Relaxed structures from a DFT study of CCHCO adsorbed on Ir(211)

They can include metastable forms and reference structures, such as a clean host or a free molecule. Learned potentials proposed many of the starting structures, and made any amorphous part.

A slab (C3HIr72O), relaxed in rev-vdW-DF2 with the first 36 atoms held:
77
Lattice="10.5678 0 0 -2.1136 10.3543 0 0 0 25" pbc="T T F"
Ir 9.511 0.863 6
Ir 7.397 2.589 6
Ir 5.284 4.314 6
Ir 3.17 6.04 6
Ir 1.057 7.766 6
Ir -1.057 9.492 6
Ir 3.523 0 6.788
Ir 1.409 1.726 6.788
Ir -0.705 3.451 6.788
Ir 7.75 5.177 6.788
Ir 5.636 6.903 6.788
Ir 3.523 8.629 6.788
Ir 5.988 0.863 7.575
Ir 3.875 2.589 7.575
Ir 1.761 4.314 7.575
Ir -0.352 6.04 7.575
Ir 8.102 7.766 7.575
Ir 5.988 9.492 7.575
Ir 0 0 8.363
Ir 8.454 1.726 8.363
Ir 6.341 3.451 8.363
Ir 4.227 5.177 8.363
Ir 2.114 6.903 8.363
Ir 0 8.629 8.363
Ir 2.466 0.863 9.151
Ir 0.352 2.589 9.151
Ir 8.806 4.314 9.151
Ir 6.693 6.04 9.151
Ir 4.579 7.766 9.151
Ir 2.466 9.492 9.151
Ir 7.045 0 9.938
Ir 4.932 1.726 9.938
Ir 2.818 3.451 9.938
Ir 0.705 5.177 9.938
Ir -1.409 6.903 9.938
Ir 7.045 8.629 9.938
Ir 9.497 0.843 10.717
Ir 7.389 2.571 10.7
Ir 5.272 4.298 10.709
Ir 3.143 6.029 10.687
Ir 1.035 7.755 10.714
Ir -1.062 9.488 10.704
Ir 1.389 1.703 11.455
Ir 9.845 3.425 11.457
Ir 7.725 5.152 11.473
Ir 5.621 6.872 11.464
Ir 3.499 8.606 11.451
Ir 1.394 10.333 11.462
Ir 8.112 7.781 12.245
Ir 6.008 0.89 12.256
Ir 3.877 2.573 12.257
Ir 1.78 4.314 12.263
Ir -0.358 6.048 12.258
Ir 5.994 9.495 12.254
Ir 8.448 1.735 13.127
Ir 4.186 5.208 13.106
Ir 2.108 6.904 13.123
Ir -0.01 8.63 13.144
Ir 10.557 0.004 13.151
Ir 6.341 3.414 13.265
Ir 2.422 0.843 13.778
Ir 0.353 2.583 13.786
Ir 8.845 4.288 13.792
Ir 4.55 7.799 13.784
Ir 2.449 9.44 13.781
Ir 6.665 6.036 13.912
Ir 4.836 1.579 14.541
Ir 0.655 5.122 14.501
Ir 9.096 6.822 14.498
Ir 6.978 8.563 14.496
Ir 4.877 10.286 14.5
Ir 2.802 3.423 14.559
C 5.434 4.612 14.631
C 4.59 4.186 15.742
C 4.757 2.781 16.188
H 4.329 4.929 16.508
O 4.722 2.324 17.308

A slab (C3HIr72O), relaxed in rev-vdW-DF2 with the first 36 atoms held:
77
Lattice="10.5678 0 0 -2.1136 10.3543 0 0 0 25" pbc="T T F"
Ir 9.511 0.863 6
Ir 7.397 2.589 6
Ir 5.284 4.314 6
Ir 3.17 6.04 6
Ir 1.057 7.766 6
Ir -1.057 9.492 6
Ir 3.523 0 6.788
Ir 1.409 1.726 6.788
Ir -0.705 3.451 6.788
Ir 7.75 5.177 6.788
Ir 5.636 6.903 6.788
Ir 3.523 8.629 6.788
Ir 5.988 0.863 7.575
Ir 3.875 2.589 7.575
Ir 1.761 4.314 7.575
Ir -0.352 6.04 7.575
Ir 8.102 7.766 7.575
Ir 5.988 9.492 7.575
Ir 0 0 8.363
Ir 8.454 1.726 8.363
Ir 6.341 3.451 8.363
Ir 4.227 5.177 8.363
Ir 2.114 6.903 8.363
Ir 0 8.629 8.363
Ir 2.466 0.863 9.151
Ir 0.352 2.589 9.151
Ir 8.806 4.314 9.151
Ir 6.693 6.04 9.151
Ir 4.579 7.766 9.151
Ir 2.466 9.492 9.151
Ir 7.045 0 9.938
Ir 4.932 1.726 9.938
Ir 2.818 3.451 9.938
Ir 0.705 5.177 9.938
Ir -1.409 6.903 9.938
Ir 7.045 8.629 9.938
Ir 9.493 0.85 10.707
Ir 7.385 2.575 10.717
Ir 5.273 4.299 10.717
Ir 3.161 6.019 10.707
Ir 1.05 7.745 10.708
Ir -1.076 9.481 10.707
Ir 1.394 1.689 11.469
Ir 9.844 3.43 11.455
Ir 7.729 5.151 11.46
Ir 5.619 6.879 11.456
Ir 3.489 8.606 11.469
Ir 1.395 10.338 11.451
Ir 5.983 0.876 12.249
Ir 3.888 2.586 12.249
Ir 1.768 4.322 12.25
Ir -0.356 6.05 12.272
Ir 8.112 7.765 12.271
Ir 5.995 9.499 12.251
Ir 10.532 0.017 13.111
Ir 8.45 1.727 13.147
Ir 4.23 5.174 13.147
Ir 2.137 6.871 13.112
Ir -0.025 8.598 13.104
Ir 6.344 3.455 13.169
Ir 0.342 2.576 13.78
Ir 8.798 4.291 13.785
Ir 6.674 6.028 13.786
Ir 4.569 7.753 13.78
Ir 2.437 0.867 13.877
Ir 2.476 9.464 13.877
Ir 4.915 1.705 14.514
Ir 2.759 3.39 14.494
Ir 0.671 5.093 14.501
Ir 6.97 8.578 14.5
Ir 4.883 10.284 14.495
Ir 9.132 6.871 14.552
C 0.634 9.405 14.828
C 0.26 8.946 16.086
C -0.652 7.831 16.18
H 0.633 9.399 17.011
O -1.101 7.284 17.179

A slab (C3HIr72O), relaxed in rev-vdW-DF2 with the first 36 atoms held:
77
Lattice="10.5678 0 0 -2.1136 10.3543 0 0 0 25" pbc="T T F"
Ir 9.511 0.863 6
Ir 7.397 2.589 6
Ir 5.284 4.314 6
Ir 3.17 6.04 6
Ir 1.057 7.766 6
Ir -1.057 9.492 6
Ir 3.523 0 6.788
Ir 1.409 1.726 6.788
Ir -0.705 3.451 6.788
Ir 7.75 5.177 6.788
Ir 5.636 6.903 6.788
Ir 3.523 8.629 6.788
Ir 5.988 0.863 7.575
Ir 3.875 2.589 7.575
Ir 1.761 4.314 7.575
Ir -0.352 6.04 7.575
Ir 8.102 7.766 7.575
Ir 5.988 9.492 7.575
Ir 0 0 8.363
Ir 8.454 1.726 8.363
Ir 6.341 3.451 8.363
Ir 4.227 5.177 8.363
Ir 2.114 6.903 8.363
Ir 0 8.629 8.363
Ir 2.466 0.863 9.151
Ir 0.352 2.589 9.151
Ir 8.806 4.314 9.151
Ir 6.693 6.04 9.151
Ir 4.579 7.766 9.151
Ir 2.466 9.492 9.151
Ir 7.045 0 9.938
Ir 4.932 1.726 9.938
Ir 2.818 3.451 9.938
Ir 0.705 5.177 9.938
Ir -1.409 6.903 9.938
Ir 7.045 8.629 9.938
Ir 9.499 0.845 10.71
Ir 7.377 2.57 10.723
Ir 5.273 4.295 10.722
Ir 3.158 6.03 10.704
Ir 1.039 7.752 10.725
Ir -1.065 9.477 10.724
Ir 9.844 3.417 11.432
Ir 1.397 10.342 11.442
Ir 1.392 1.704 11.454
Ir 7.726 5.138 11.478
Ir 5.623 6.87 11.479
Ir 3.501 8.613 11.455
Ir 1.765 4.321 12.242
Ir 5.995 9.505 12.247
Ir 5.982 0.88 12.269
Ir 3.884 2.592 12.264
Ir -0.355 6.048 12.252
Ir 8.111 7.77 12.263
Ir -0.002 0.004 13.147
Ir 8.461 1.74 13.124
Ir 4.196 5.192 13.103
Ir 2.108 6.912 13.14
Ir -0.008 8.63 13.148
Ir 6.342 3.446 13.358
Ir 2.45 0.838 13.775
Ir 0.329 2.575 13.768
Ir 4.546 7.77 13.777
Ir 2.442 9.483 13.777
Ir 8.879 4.278 13.855
Ir 6.605 6.08 13.861
Ir 2.725 3.38 14.485
Ir 0.752 5.119 14.506
Ir 9.135 6.854 14.539
Ir 6.961 8.647 14.508
Ir 4.879 10.278 14.495
Ir 4.829 1.603 14.572
C 6.209 3.76 15.328
C 8.038 5.368 15.31
C 6.764 5.023 15.845
O 5.548 2.957 16.047
H 6.339 5.47 16.75

A slab (C3HIr72O), relaxed in rev-vdW-DF2 with the first 36 atoms held:
77
Lattice="10.5678 0 0 -2.1136 10.3543 0 0 0 25" pbc="T T F"
Ir 9.511 0.863 6
Ir 7.397 2.589 6
Ir 5.284 4.314 6
Ir 3.17 6.04 6
Ir 1.057 7.766 6
Ir -1.057 9.492 6
Ir 3.523 0 6.788
Ir 1.409 1.726 6.788
Ir -0.705 3.451 6.788
Ir 7.75 5.177 6.788
Ir 5.636 6.903 6.788
Ir 3.523 8.629 6.788
Ir 5.988 0.863 7.575
Ir 3.875 2.589 7.575
Ir 1.761 4.314 7.575
Ir -0.352 6.04 7.575
Ir 8.102 7.766 7.575
Ir 5.988 9.492 7.575
Ir 0 0 8.363
Ir 8.454 1.726 8.363
Ir 6.341 3.451 8.363
Ir 4.227 5.177 8.363
Ir 2.114 6.903 8.363
Ir 0 8.629 8.363
Ir 2.466 0.863 9.151
Ir 0.352 2.589 9.151
Ir 8.806 4.314 9.151
Ir 6.693 6.04 9.151
Ir 4.579 7.766 9.151
Ir 2.466 9.492 9.151
Ir 7.045 0 9.938
Ir 4.932 1.726 9.938
Ir 2.818 3.451 9.938
Ir 0.705 5.177 9.938
Ir -1.409 6.903 9.938
Ir 7.045 8.629 9.938
Ir 9.493 0.846 10.72
Ir 7.381 2.569 10.716
Ir 5.269 4.299 10.717
Ir 3.161 6.032 10.712
Ir 1.044 7.754 10.724
Ir -1.071 9.476 10.719
Ir 5.627 6.888 11.445
Ir 1.393 1.71 11.484
Ir 9.85 3.439 11.458
Ir 7.73 5.15 11.454
Ir 3.504 8.612 11.453
Ir 1.388 10.338 11.47
Ir 1.76 4.329 12.236
Ir 5.983 0.881 12.284
Ir 3.879 2.589 12.26
Ir -0.34 6.04 12.264
Ir 8.113 7.768 12.259
Ir 5.986 9.494 12.255
Ir 6.324 3.438 13.135
Ir 4.237 5.202 13.121
Ir 0.001 8.639 13.141
Ir 8.435 1.734 13.15
Ir 2.1 6.893 13.154
Ir 8.454 10.344 13.151
Ir 0.265 2.497 13.804
Ir 8.749 4.314 13.761
Ir 6.682 6.04 13.778
Ir 4.577 7.742 13.775
Ir 2.479 9.452 13.763
Ir 2.426 0.833 13.896
Ir 2.906 3.516 14.517
Ir 9.106 6.82 14.508
Ir 6.987 8.558 14.498
Ir 4.907 10.264 14.507
Ir 4.938 1.609 14.57
Ir 0.609 5.129 14.587
C 1.052 3.35 15.442
C 2.754 1.615 15.804
O 3.876 1.256 16.362
C 1.976 2.726 16.35
H 2.241 3.139 17.329

A slab (C3HIr72O), relaxed in rev-vdW-DF2 with the first 36 atoms held:
77
Lattice="10.5678 0 0 -2.1136 10.3543 0 0 0 25" pbc="T T F"
Ir 9.511 0.863 6
Ir 7.397 2.589 6
Ir 5.284 4.314 6
Ir 3.17 6.04 6
Ir 1.057 7.766 6
Ir -1.057 9.492 6
Ir 3.523 0 6.788
Ir 1.409 1.726 6.788
Ir -0.705 3.451 6.788
Ir 7.75 5.177 6.788
Ir 5.636 6.903 6.788
Ir 3.523 8.629 6.788
Ir 5.988 0.863 7.575
Ir 3.875 2.589 7.575
Ir 1.761 4.314 7.575
Ir -0.352 6.04 7.575
Ir 8.102 7.766 7.575
Ir 5.988 9.492 7.575
Ir 0 0 8.363
Ir 8.454 1.726 8.363
Ir 6.341 3.451 8.363
Ir 4.227 5.177 8.363
Ir 2.114 6.903 8.363
Ir 0 8.629 8.363
Ir 2.466 0.863 9.151
Ir 0.352 2.589 9.151
Ir 8.806 4.314 9.151
Ir 6.693 6.04 9.151
Ir 4.579 7.766 9.151
Ir 2.466 9.492 9.151
Ir 7.045 0 9.938
Ir 4.932 1.726 9.938
Ir 2.818 3.451 9.938
Ir 0.705 5.177 9.938
Ir -1.409 6.903 9.938
Ir 7.045 8.629 9.938
Ir 9.491 0.844 10.713
Ir 7.385 2.565 10.715
Ir 5.271 4.304 10.703
Ir 3.152 6.021 10.715
Ir 1.044 7.747 10.718
Ir -1.069 9.47 10.709
Ir 1.387 1.699 11.447
Ir 9.831 3.416 11.468
Ir 7.737 5.143 11.478
Ir 5.619 6.892 11.463
Ir 3.502 8.604 11.459
Ir 1.392 10.326 11.455
Ir 3.884 2.601 12.247
Ir 1.759 4.324 12.249
Ir 6.005 0.862 12.279
Ir -0.37 6.035 12.276
Ir 8.089 7.786 12.273
Ir 5.989 9.502 12.262
Ir 0.021 0.009 13.096
Ir 6.312 3.449 13.082
Ir 2.117 6.914 13.145
Ir -0.009 8.626 13.124
Ir 4.235 5.186 13.154
Ir 8.472 1.756 13.268
Ir 2.455 0.856 13.773
Ir 0.417 2.593 13.775
Ir 8.801 4.344 13.848
Ir 6.668 6.03 13.766
Ir 4.552 7.731 13.77
Ir 2.441 9.47 13.774
Ir 4.837 1.661 14.496
Ir 2.789 3.395 14.499
Ir 0.685 5.139 14.504
Ir 9.094 6.878 14.511
Ir 7.081 8.584 14.594
Ir 4.766 10.333 14.621
C 8.454 2.045 15.262
O 8.439 3.235 15.699
C 6.511 9.962 15.685
C 8.253 0.891 16.138
H 7.974 1.077 17.182
